Relaxed structures: I4/mcm Ta5Ge3(110) on Fm-3m Cu(110)

1 cell of Ta5Ge3(110) on 4 of Cu(110), with [001] along [1-10]; the film is strained by +0.2% and −1.8% in the plane and +0.7% along its normal. The learned potential PET-MAD placed the film on the substrate, for up to three pairs of terminations. DFT then relaxed up to 6 Å on each side of the interface, with the rest of the substrate held and the rest of the film rigid, and the same atoms of each slab alone.

The interface (40 Cu, 12 Ge and 20 Ta atoms), relaxed in r2SCAN+rVV10:
72
Lattice="-5.0479 0 0 -2.5239 -7.1388 0 0 0 40.32" pbc="T T F"
Cu -6.306 -5.356 7.167
Cu -3.782 -5.356 7.167
Cu -3.782 -1.787 7.167
Cu -1.258 -1.787 7.167
Cu -5.044 -3.571 8.303
Cu -2.52 -3.571 8.303
Cu -5.044 -0.002 8.303
Cu -2.52 -0.002 8.303
Cu -6.305 -5.354 9.6
Cu -3.781 -5.354 9.6
Cu -3.781 -1.784 9.6
Cu -1.257 -1.784 9.6
Cu -5.046 -3.57 10.835
Cu -2.523 -3.57 10.835
Cu -5.046 0 10.835
Cu -2.523 0 10.835
Cu -6.31 -5.354 12.073
Cu -3.786 -5.354 12.073
Cu -3.786 -1.785 12.073
Cu -1.262 -1.785 12.073
Cu -2.524 -7.138 13.338
Cu -5.05 -3.569 13.348
Cu -2.529 -0.001 13.338
Cu -2.526 -3.569 13.354
Cu -6.314 -5.337 14.618
Cu -3.793 -5.343 14.602
Cu -3.79 -1.801 14.618
Cu -1.263 -1.795 14.603
Cu -7.569 -7.137 15.795
Cu -2.538 0 15.795
Cu -5.053 -3.57 15.88
Cu -2.529 -3.57 15.887
Cu -6.313 -5.253 17.199
Cu -3.795 -5.249 17.166
Cu -3.795 -1.885 17.196
Cu -1.266 -1.889 17.165
Cu -2.541 -7.134 18.132
Cu -2.519 -0.005 18.132
Cu -5.054 -3.567 18.616
Cu -2.531 -3.567 18.614
Ta -3.797 -5.633 19.958
Ta -1.265 -1.503 19.958
Ge -6.317 -7.136 20.131
Ta -6.303 -4.539 20.943
Ta -3.807 -2.594 20.944
Ge -3.788 -4.77 22.445
Ge -1.275 -2.365 22.445
Ta -5.057 -7.132 22.482
Ta -0.007 -0.003 22.482
Ta -6.313 -4.624 23.875
Ta -3.799 -2.511 23.875
Ge -6.318 -7.136 24.848
Ta -3.806 -5.679 24.975
Ta -1.258 -1.456 24.976
Ge -5.056 -3.568 26.028
Ge -2.532 -3.568 26.027
Ta -6.318 -5.704 27.091
Ta -3.794 -1.432 27.089
Ge -3.793 -7.136 27.23
Ta -3.793 -4.62 28.159
Ta -1.27 -2.513 28.157
Ta -2.537 -7.137 29.617
Ge -6.319 -4.757 29.61
Ge -3.796 -2.377 29.612
Ta -2.526 0.001 29.62
Ta -3.786 -4.639 31.022
Ta -1.265 -2.499 31.021
Ta -6.308 -5.692 32.096
Ta -3.787 -1.444 32.098
Ge -1.26 0 32.08
Ge -5.049 -3.567 33.227
Ge -2.525 -3.568 33.228

The strained slab of I4/mcm Ta5Ge3(110) alone (12 Ge and 20 Ta atoms), relaxed in r2SCAN+rVV10:
32
Lattice="-5.0479 0 0 -2.5239 -7.1388 0 0 0 26.88" pbc="T T F"
Ge -6.32 -7.137 6.751
Ta -3.787 -5.697 6.912
Ta -1.28 -1.439 6.912
Ta -6.297 -4.596 7.869
Ta -3.818 -2.539 7.869
Ta -5.062 -7.13 9.29
Ge -3.784 -4.77 9.328
Ge -1.284 -2.365 9.328
Ta -0.007 -0.005 9.29
Ta -6.311 -4.633 10.733
Ta -3.805 -2.503 10.733
Ge -6.32 -7.137 11.684
Ta -3.807 -5.686 11.843
Ta -1.261 -1.45 11.844
Ge -5.059 -3.568 12.884
Ge -2.535 -3.568 12.883
Ta -6.32 -5.704 13.947
Ta -3.796 -1.432 13.945
Ge -3.796 -7.137 14.087
Ta -3.795 -4.621 15.015
Ta -1.272 -2.513 15.014
Ta -2.539 -7.137 16.474
Ge -6.322 -4.757 16.466
Ge -3.799 -2.377 16.468
Ta -2.528 0 16.477
Ta -3.788 -4.64 17.879
Ta -1.268 -2.5 17.877
Ge -1.262 0 18.937
Ta -6.31 -5.693 18.952
Ta -3.789 -1.444 18.954
Ge -5.051 -3.567 20.083
Ge -2.527 -3.568 20.084

The interface (40 Cu, 12 Ge and 20 Ta atoms), relaxed in r2SCAN+rVV10:
72
Lattice="-5.0479 0 0 -2.5239 -7.1388 0 0 0 40.32" pbc="T T F"
Cu -6.306 -5.356 6.929
Cu -3.782 -5.356 6.929
Cu -3.782 -1.787 6.929
Cu -1.258 -1.787 6.929
Cu -5.044 -3.571 8.064
Cu -2.52 -3.571 8.064
Cu -5.044 -0.002 8.064
Cu -2.52 -0.002 8.064
Cu -6.305 -5.354 9.362
Cu -3.781 -5.354 9.362
Cu -3.781 -1.784 9.362
Cu -1.257 -1.784 9.362
Cu -5.046 -3.57 10.597
Cu -2.523 -3.57 10.597
Cu -5.046 0 10.597
Cu -2.523 0 10.597
Cu -6.31 -5.354 11.835
Cu -3.786 -5.354 11.835
Cu -3.786 -1.785 11.835
Cu -1.262 -1.785 11.835
Cu -2.53 -7.136 13.131
Cu -5.039 -3.571 13.131
Cu -2.526 -3.564 13.077
Cu -2.521 -0.006 13.078
Cu -6.31 -5.356 14.352
Cu -3.783 -5.355 14.39
Cu -3.798 -1.774 14.389
Cu -1.245 -1.786 14.376
Cu -2.528 -3.548 15.531
Cu -2.514 -0.01 15.535
Cu -5.046 -3.547 15.71
Cu -5.038 -0.014 15.729
Cu -6.3 -5.326 16.803
Cu -3.772 -5.349 16.923
Cu -1.268 -1.757 16.934
Cu -3.816 -1.825 16.978
Cu -5.112 -7.098 17.904
Cu -2.471 -3.573 17.919
Cu -4.964 -3.546 18.482
Cu -0.161 -0.251 18.555
Ge -6.394 -5.477 19.271
Ta -2.595 -0.571 20.334
Ta -2.681 -3.41 20.39
Ge -5.153 -1.974 20.416
Ta -2.665 -6.564 21.358
Ta -5.088 -4.533 21.38
Ge -5.157 -6.751 22.827
Ge -2.583 -4.36 22.849
Ta -3.881 -1.989 22.843
Ta -1.346 -1.976 22.848
Ta -2.603 -6.611 24.275
Ta -5.139 -4.497 24.276
Ge -5.133 -1.984 25.221
Ta -2.608 -3.417 25.363
Ta -2.611 -0.552 25.36
Ge -6.396 -5.554 26.424
Ge -3.872 -5.554 26.423
Ta -5.133 -3.418 27.485
Ta -5.134 -0.551 27.487
Ge -2.609 -1.984 27.627
Ta -5.136 -6.612 28.566
Ta -2.606 -4.495 28.565
Ge -2.639 -6.744 29.984
Ge -5.106 -4.362 29.984
Ta -3.866 -1.972 30.029
Ta -1.349 -1.997 30.024
Ta -5.208 -6.597 31.431
Ta -2.524 -4.51 31.428
Ta -5.123 -3.441 32.449
Ta -5.135 -0.529 32.444
Ge -2.599 -1.985 32.49
Ge -3.872 -5.556 33.495

The strained slab of I4/mcm Ta5Ge3(110) alone (12 Ge and 20 Ta atoms), relaxed in r2SCAN+rVV10:
32
Lattice="-5.0479 0 0 -2.5239 -7.1388 0 0 0 28" pbc="T T F"
Ge -6.396 -5.546 6.909
Ge -5.133 -1.976 7.886
Ta -2.596 -3.461 7.958
Ta -2.623 -0.492 7.959
Ta -2.684 -6.586 8.973
Ta -5.059 -4.506 8.973
Ge -5.172 -6.739 10.421
Ge -2.572 -4.352 10.421
Ta -3.874 -1.988 10.414
Ta -1.346 -1.965 10.412
Ta -2.603 -6.6 11.863
Ta -5.141 -4.493 11.863
Ge -5.133 -1.977 12.797
Ta -2.608 -3.41 12.939
Ta -2.611 -0.545 12.937
Ge -6.396 -5.547 14.001
Ge -3.872 -5.547 14
Ta -5.133 -3.411 15.061
Ta -5.134 -0.544 15.063
Ge -2.609 -1.977 15.203
Ta -5.135 -6.604 16.143
Ta -2.606 -4.488 16.142
Ge -2.639 -6.737 17.56
Ge -5.106 -4.355 17.561
Ta -3.866 -1.965 17.606
Ta -1.349 -1.99 17.601
Ta -5.207 -6.59 19.008
Ta -2.524 -4.503 19.005
Ta -5.123 -3.433 20.025
Ta -5.135 -0.522 20.02
Ge -2.599 -1.978 20.067
Ge -3.872 -5.549 21.072

The interface (40 Cu, 12 Ge and 20 Ta atoms), relaxed in r2SCAN+rVV10:
72
Lattice="-5.0479 0 0 -2.5239 -7.1388 0 0 0 40.32" pbc="T T F"
Cu -6.306 -5.356 7.332
Cu -3.782 -5.356 7.332
Cu -3.782 -1.787 7.332
Cu -1.258 -1.787 7.332
Cu -5.044 -3.571 8.468
Cu -2.52 -3.571 8.468
Cu -5.044 -0.002 8.468
Cu -2.52 -0.002 8.468
Cu -6.305 -5.354 9.765
Cu -3.781 -5.354 9.765
Cu -3.781 -1.784 9.765
Cu -1.257 -1.784 9.765
Cu -5.046 -3.57 11
Cu -2.523 -3.57 11
Cu -5.046 0 11
Cu -2.523 0 11
Cu -6.31 -5.354 12.238
Cu -3.786 -5.354 12.238
Cu -3.786 -1.785 12.238
Cu -1.262 -1.785 12.238
Cu -5.046 -7.132 13.483
Cu -5.043 -3.576 13.483
Cu -2.52 -3.566 13.53
Cu -5.045 -0.004 13.53
Cu -6.315 -5.354 14.773
Cu -3.765 -5.354 14.773
Cu -3.779 -1.784 14.773
Cu -1.255 -1.785 14.77
Cu -5.038 -7.124 15.952
Cu -5.033 -3.584 15.952
Cu -7.562 -7.124 16.105
Cu -2.51 -3.584 16.106
Cu -1.245 -1.787 17.244
Cu -6.294 -5.356 17.32
Cu -3.763 -5.352 17.322
Cu -3.769 -1.78 17.251
Cu -5.028 -3.561 18.368
Cu -2.497 -0.008 18.369
Cu -2.497 -6.856 18.932
Cu -2.504 -3.857 18.935
Ge -3.76 -1.787 19.775
Ge -1.236 -1.787 19.774
Ta -5.007 -6.779 20.937
Ta -5.036 -3.938 20.935
Ge -2.498 -5.358 20.979
Ta -2.488 -2.826 21.948
Ta -5.031 -0.752 21.949
Ta -6.284 -5.356 23.419
Ta -3.759 -5.362 23.42
Ge -5.018 -2.976 23.413
Ge -2.501 -0.602 23.415
Ta -2.488 -2.849 24.857
Ta -5.03 -0.73 24.857
Ge -2.497 -5.358 25.793
Ta -5.02 -6.792 25.934
Ta -5.022 -3.926 25.932
Ge -3.759 -1.79 26.995
Ge -1.235 -1.79 26.996
Ta -2.497 -6.792 28.057
Ta -2.497 -3.926 28.059
Ge -5.024 -5.355 28.205
Ta -5.021 -2.85 29.148
Ta -2.498 -0.724 29.147
Ge -2.501 -2.972 30.542
Ge -5.025 -0.604 30.544
Ta -6.28 -5.359 30.613
Ta -3.763 -5.357 30.61
Ta -5.017 -2.817 32.017
Ta -2.498 -0.763 32.019
Ta -2.496 -3.95 32.947
Ta -2.498 -6.763 32.95
Ge -5.015 -5.365 33.093

The strained slab of I4/mcm Ta5Ge3(110) alone (12 Ge and 20 Ta atoms), relaxed in r2SCAN+rVV10:
32
Lattice="-5.0479 0 0 -2.5239 -7.1388 0 0 0 26.88" pbc="T T F"
Ge -3.754 -1.788 6.813
Ge -1.23 -1.788 6.801
Ta -5.012 -6.818 7.939
Ge -2.493 -5.358 7.893
Ta -5.022 -3.897 7.939
Ta -2.484 -2.873 8.96
Ta -5.026 -0.704 8.96
Ta -6.277 -5.358 10.409
Ta -3.757 -5.357 10.408
Ge -5.018 -2.964 10.393
Ge -2.492 -0.612 10.393
Ta -2.487 -2.842 11.866
Ta -5.023 -0.735 11.866
Ge -2.493 -5.358 12.786
Ta -5.016 -6.791 12.928
Ta -5.018 -3.926 12.925
Ge -3.756 -1.789 13.989
Ge -1.232 -1.789 13.99
Ta -2.493 -6.792 15.05
Ta -2.493 -3.925 15.052
Ge -5.02 -5.354 15.198
Ta -5.018 -2.849 16.142
Ta -2.494 -0.723 16.14
Ge -2.497 -2.971 17.536
Ge -5.021 -0.603 17.538
Ta -6.276 -5.358 17.606
Ta -3.759 -5.357 17.603
Ta -5.013 -2.817 19.011
Ta -2.494 -0.763 19.012
Ta -2.494 -6.762 19.944
Ta -2.492 -3.949 19.941
Ge -5.011 -5.365 20.086
